Relaxed surfaces of AlMn9 (P4/mmm)

Miller indices refer to the conventional cell with roughly a = 3.1 Å, c = 15.0 Å. A slab's termination, or an adsorbate's site, needn't be the most stable one. Unless it was free, the lattice is the bulk crystal's, which may come from another functional.

A (001) slab with Al3Mn4 beyond the crystal's formula (Al4Mn13, net moment 3.9 μB), relaxed in r2SCAN:
17
Lattice="3.1194 0 0 0 3.1194 0 0 0 38.5033" pbc="T T F"
Al 1.56 1.56 7.318
Mn 0 0 8.712
Mn 1.56 1.56 10.165
Al 0 0 11.671
Mn 1.56 1.56 13.193
Mn 0 0 14.64
Mn 1.56 1.56 16.165
Mn 0 0 17.703
Mn 1.56 1.56 19.252
Mn 0 0 20.8
Mn 1.56 1.56 22.339
Mn 0 0 23.863
Mn 1.56 1.56 25.31
Al 0 0 26.832
Mn 1.56 1.56 28.338
Mn 0 0 29.791
Al 1.56 1.56 31.185

A (001) slab with Al3Mn beyond the crystal's formula (Al6Mn28, net moment 16.4 μB), relaxed in r2SCAN:
34
Lattice="4.4115 0 0 0 4.4115 0 0 0 38.5033" pbc="T T F"
Mn 0 2.206 7.103
Al 2.206 0 7.168
Mn 0 0 8.692
Mn 2.206 2.206 8.692
Mn 2.206 0 10.125
Mn 0 2.206 10.121
Al 0 0 11.653
Al 2.206 2.206 11.653
Mn 2.206 0 13.181
Mn 0 2.206 13.183
Mn 0 0 14.631
Mn 2.206 2.206 14.631
Mn 2.206 0 16.164
Mn 0 2.206 16.162
Mn 0 0 17.706
Mn 2.206 2.206 17.706
Mn 2.206 0 19.252
Mn 0 2.206 19.252
Mn 0 0 20.798
Mn 2.206 2.206 20.798
Mn 2.206 0 22.339
Mn 0 2.206 22.341
Mn 0 0 23.872
Mn 2.206 2.206 23.872
Mn 2.206 0 25.322
Mn 0 2.206 25.32
Al 0 0 26.85
Al 2.206 2.206 26.85
Mn 2.206 0 28.378
Mn 0 2.206 28.383
Mn 0 0 29.811
Mn 2.206 2.206 29.811
Al 2.206 0 31.335
Mn 0 2.206 31.4

A (001) slab with Mn2 beyond the crystal's formula (Al2Mn20, net moment 15.3 μB), relaxed in r2SCAN:
22
Lattice="4.4115 0 0 0 4.4115 0 0 0 29.4788" pbc="T T F"
Mn 0 0 7.004
Al 2.206 2.206 7.255
Mn 2.207 0 8.638
Mn 0 2.207 8.638
Mn 0.001 0.001 10.098
Mn 2.205 2.205 10.137
Mn 4.409 2.208 11.661
Mn 2.208 4.409 11.661
Mn 0.003 0.003 13.188
Mn 2.202 2.202 13.19
Mn 4.408 2.209 14.739
Mn 2.209 4.408 14.739
Mn 0.003 0.003 16.291
Mn 2.202 2.202 16.289
Mn 4.409 2.208 17.818
Mn 2.208 4.409 17.818
Mn 2.205 2.205 19.341
Mn 0.001 0.001 19.381
Mn 2.207 0 20.841
Mn 0 2.207 20.841
Al 2.206 2.206 22.224
Mn 0 0 22.475

A (001) slab with AlMn7 beyond the crystal's formula (Al4Mn34, net moment 9.3 μB), relaxed in r2SCAN:
38
Lattice="4.4115 0 0 0 4.4115 0 0 0 41.6079" pbc="T T F"
Al 2.206 0 7.048
Mn 0 2.206 7.001
Mn 0 0 8.55
Mn 2.206 2.206 8.55
Mn 2.206 0 10.067
Mn 0 2.206 10.086
Mn 0 0 11.609
Mn 2.206 2.206 11.609
Mn 2.206 0 13.153
Mn 0 2.206 13.152
Mn 0 0 14.712
Mn 2.206 2.206 14.712
Mn 2.206 0 16.269
Mn 0 2.206 16.27
Mn 0 0 17.823
Mn 2.206 2.206 17.823
Mn 2.206 0 19.269
Mn 0 2.206 19.267
Al 0 0 20.804
Al 2.206 2.206 20.804
Mn 2.206 0 22.338
Mn 0 2.206 22.341
Mn 0 0 23.785
Mn 2.206 2.206 23.785
Mn 2.206 0 25.339
Mn 0 2.206 25.338
Mn 0 0 26.895
Mn 2.206 2.206 26.895
Mn 2.206 0 28.455
Mn 0 2.206 28.456
Mn 0 0 29.999
Mn 2.206 2.206 29.999
Mn 2.206 0 31.541
Mn 0 2.206 31.522
Mn 0 0 33.058
Mn 2.206 2.206 33.058
Al 2.206 0 34.56
Mn 0 2.206 34.607

A (001) slab with AlMn3 beyond the crystal's formula (Al4Mn30, net moment 5.2 μB), relaxed in r2SCAN:
34
Lattice="4.4115 0 0 0 4.4115 0 0 0 38.718" pbc="T T F"
Mn 2.206 2.206 7.124
Al 0 0 7.176
Mn 2.206 0 8.656
Mn 0 2.206 8.656
Mn 0 0 10.178
Mn 2.206 2.206 10.197
Mn 2.206 0 11.724
Mn 0 2.206 11.724
Mn 0 0 13.265
Mn 2.206 2.206 13.264
Mn 2.206 0 14.826
Mn 0 2.206 14.826
Mn 0 0 16.376
Mn 2.206 2.206 16.38
Mn 2.206 0 17.826
Mn 0 2.206 17.826
Al 0 0 19.359
Al 2.206 2.206 19.359
Mn 2.206 0 20.892
Mn 0 2.206 20.892
Mn 0 0 22.342
Mn 2.206 2.206 22.338
Mn 2.206 0 23.892
Mn 0 2.206 23.892
Mn 0 0 25.453
Mn 2.206 2.206 25.454
Mn 2.206 0 26.994
Mn 0 2.206 26.994
Mn 0 0 28.54
Mn 2.206 2.206 28.521
Mn 2.206 0 30.062
Mn 0 2.206 30.062
Al 0 0 31.542
Mn 2.206 2.206 31.594

A (001) slab with Al2Mn8 beyond the crystal's formula (Al4Mn26, net moment 9.5 μB), relaxed in r2SCAN:
30
Lattice="4.4115 0 0 0 4.4115 0 0 0 35.6531" pbc="T T F"
Al 2.206 0 7.217
Mn 0 2.206 7.162
Mn 0 0 8.684
Mn 2.206 2.206 8.684
Mn 2.206 0 10.203
Mn 0 2.206 10.229
Mn 0 0 11.755
Mn 2.206 2.206 11.755
Mn 2.206 0 13.301
Mn 0 2.206 13.297
Mn 0 0 14.856
Mn 2.206 2.206 14.856
Mn 2.206 0 16.298
Mn 0 2.206 16.302
Al 0 0 17.827
Al 2.206 2.206 17.827
Mn 2.206 0 19.355
Mn 0 2.206 19.351
Mn 0 0 20.797
Mn 2.206 2.206 20.797
Mn 2.206 0 22.352
Mn 0 2.206 22.356
Mn 0 0 23.898
Mn 2.206 2.206 23.898
Mn 0 2.206 25.424
Mn 2.206 0 25.45
Mn 0 0 26.969
Mn 2.206 2.206 26.969
Al 2.206 0 28.436
Mn 0 2.206 28.491
